Relaxed surfaces of CuPt2Al (I4/mmm)

Miller indices refer to the conventional cell with roughly a = 3.9 Å, c = 7.0 Å. A slab's termination, or an adsorbate's site, needn't be the most stable one. Unless it was free, the lattice is the bulk crystal's, which may come from another functional.

A (112) slab (4 Al, 4 Cu and 8 Pt atoms), relaxed in RPBE:
16
Lattice="4.5281 0 0 0 5.7368 0 0 0 20.8784" pbc="T T F"
Cu 2.082 2.868 6.937
Al 2.068 0 7.126
Pt 4.355 1.446 7.216
Pt 4.355 4.291 7.216
Pt 2.246 1.444 9.293
Pt 2.246 4.293 9.293
Cu 4.507 0 9.396
Al 0.002 2.868 9.381
Al 2.709 0 11.497
Cu 2.732 2.868 11.482
Pt 0.465 1.425 11.586
Pt 0.465 4.312 11.586
Pt 2.884 1.422 13.662
Pt 2.884 4.315 13.662
Al 0.643 2.868 13.753
Cu 0.629 0 13.941

A (112) slab with O added as an adsorbate (8 Al, 8 Cu, 1 O and 16 Pt atoms), relaxed in RPBE with the first 16 atoms held:
33
Lattice="4.5281 5.7368 0 -4.5281 5.7368 0 0 0 20.8784" pbc="T T F"
Cu 2.082 2.868 5.687
Cu 2.082 8.605 5.687
Al -2.46 5.737 5.876
Al 2.068 5.737 5.876
Pt -0.173 1.446 5.966
Pt -0.173 4.291 5.966
Pt -0.173 7.183 5.966
Pt -0.173 10.027 5.966
Pt -2.282 4.293 8.043
Pt 2.246 4.293 8.043
Pt -2.282 7.18 8.043
Pt 2.246 7.18 8.043
Al 0.002 2.868 8.131
Cu -0.021 5.737 8.146
Cu 4.507 5.737 8.146
Al 0.002 8.605 8.131
Cu -1.78 2.879 10.217
Al -1.793 5.763 10.244
Al 2.733 5.754 10.214
Cu -1.775 8.603 10.224
Pt 0.478 1.453 10.349
Pt 0.457 7.161 10.332
Pt 0.504 4.302 10.354
Pt 0.509 10.087 10.352
Pt -1.604 4.308 12.399
Pt 2.945 4.354 12.357
Pt -1.423 7.201 12.434
Pt 2.836 7.161 12.377
Al 0.711 8.633 12.478
Al 0.593 2.906 12.612
Cu 0.688 5.67 12.693
Cu -3.886 5.745 12.768
O -3.175 7.384 13.653

A (112) slab with O added as an adsorbate (8 Al, 8 Cu, 1 O and 16 Pt atoms), relaxed in RPBE with the first 16 atoms held:
33
Lattice="4.5281 5.7368 0 -4.5281 5.7368 0 0 0 20.8784" pbc="T T F"
Cu 2.082 2.868 5.687
Cu 2.082 8.605 5.687
Al -2.46 5.737 5.876
Al 2.068 5.737 5.876
Pt -0.173 1.446 5.966
Pt -0.173 4.291 5.966
Pt -0.173 7.183 5.966
Pt -0.173 10.027 5.966
Pt -2.282 4.293 8.043
Pt 2.246 4.293 8.043
Pt -2.282 7.18 8.043
Pt 2.246 7.18 8.043
Al 0.002 2.868 8.131
Cu -0.021 5.737 8.146
Cu 4.507 5.737 8.146
Al 0.002 8.605 8.131
Cu -1.78 2.868 10.23
Al 2.736 5.704 10.244
Al -1.792 5.77 10.244
Cu -1.766 8.605 10.243
Pt 0.502 1.445 10.346
Pt 0.502 4.292 10.346
Pt 0.484 7.142 10.327
Pt 0.484 10.068 10.327
Pt -1.618 4.362 12.399
Pt 2.91 7.112 12.399
Al 0.423 2.868 12.538
Pt 3.083 4.282 12.47
Pt -1.445 7.191 12.47
Al 0.799 8.605 12.462
Cu 0.71 5.718 12.644
Cu -3.818 5.756 12.644
O 1.842 2.868 13.611

A (112) slab with CO added as an adsorbate (8 Al, 1 C, 8 Cu, 1 O and 16 Pt atoms), relaxed in RPBE with the first 16 atoms held:
34
Lattice="4.5281 5.7368 0 -4.5281 5.7368 0 0 0 20.8784" pbc="T T F"
Cu 2.082 2.868 5.687
Cu 2.082 8.605 5.687
Al -2.46 5.737 5.876
Al 2.068 5.737 5.876
Pt -0.173 1.446 5.966
Pt -0.173 4.291 5.966
Pt -0.173 7.183 5.966
Pt -0.173 10.027 5.966
Pt -2.282 4.293 8.043
Pt 2.246 4.293 8.043
Pt -2.282 7.18 8.043
Pt 2.246 7.18 8.043
Al 0.002 2.868 8.131
Cu -0.021 5.737 8.146
Cu 4.507 5.737 8.146
Al 0.002 8.605 8.131
Cu -1.793 2.891 10.249
Al 2.715 5.737 10.246
Cu -1.793 8.582 10.249
Pt 0.488 1.42 10.34
Pt 0.451 4.312 10.335
Al -1.801 5.737 10.252
Pt 0.451 7.162 10.335
Pt 0.488 10.053 10.34
Pt 2.877 4.295 12.411
Pt 2.877 7.179 12.411
Al 0.629 2.878 12.503
Pt -1.65 4.311 12.545
Pt -1.65 7.162 12.545
Al 0.629 8.595 12.503
Cu -3.975 5.737 12.677
Cu 0.687 5.737 12.664
C -1.761 5.737 14.043
O -1.769 5.737 15.224

A (112) slab with CO added as an adsorbate (8 Al, 1 C, 8 Cu, 1 O and 16 Pt atoms), relaxed in RPBE with the first 16 atoms held:
34
Lattice="4.5281 5.7368 0 -4.5281 5.7368 0 0 0 20.8784" pbc="T T F"
Cu 2.082 2.868 5.687
Cu 2.082 8.605 5.687
Al -2.46 5.737 5.876
Al 2.068 5.737 5.876
Pt -0.173 1.446 5.966
Pt -0.173 4.291 5.966
Pt -0.173 7.183 5.966
Pt -0.173 10.027 5.966
Pt -2.282 4.293 8.043
Pt 2.246 4.293 8.043
Pt -2.282 7.18 8.043
Pt 2.246 7.18 8.043
Al 0.002 2.868 8.131
Cu -0.021 5.737 8.146
Cu 4.507 5.737 8.146
Al 0.002 8.605 8.131
Cu -1.777 2.885 10.227
Al -1.805 5.722 10.24
Al 2.731 5.74 10.243
Pt 0.495 1.424 10.305
Pt 0.488 7.172 10.318
Cu -1.788 8.655 10.301
Pt 0.517 4.326 10.352
Pt 0.428 10.052 10.371
Al 0.732 2.807 12.449
Pt -1.528 4.293 12.423
Pt -1.53 7.106 12.405
Pt 2.995 7.145 12.397
Al 0.823 8.565 12.487
Cu 0.738 5.737 12.643
Pt 3.08 4.235 12.696
Cu -3.749 5.758 12.676
C 2.926 4.488 14.556
O 2.856 4.613 15.704
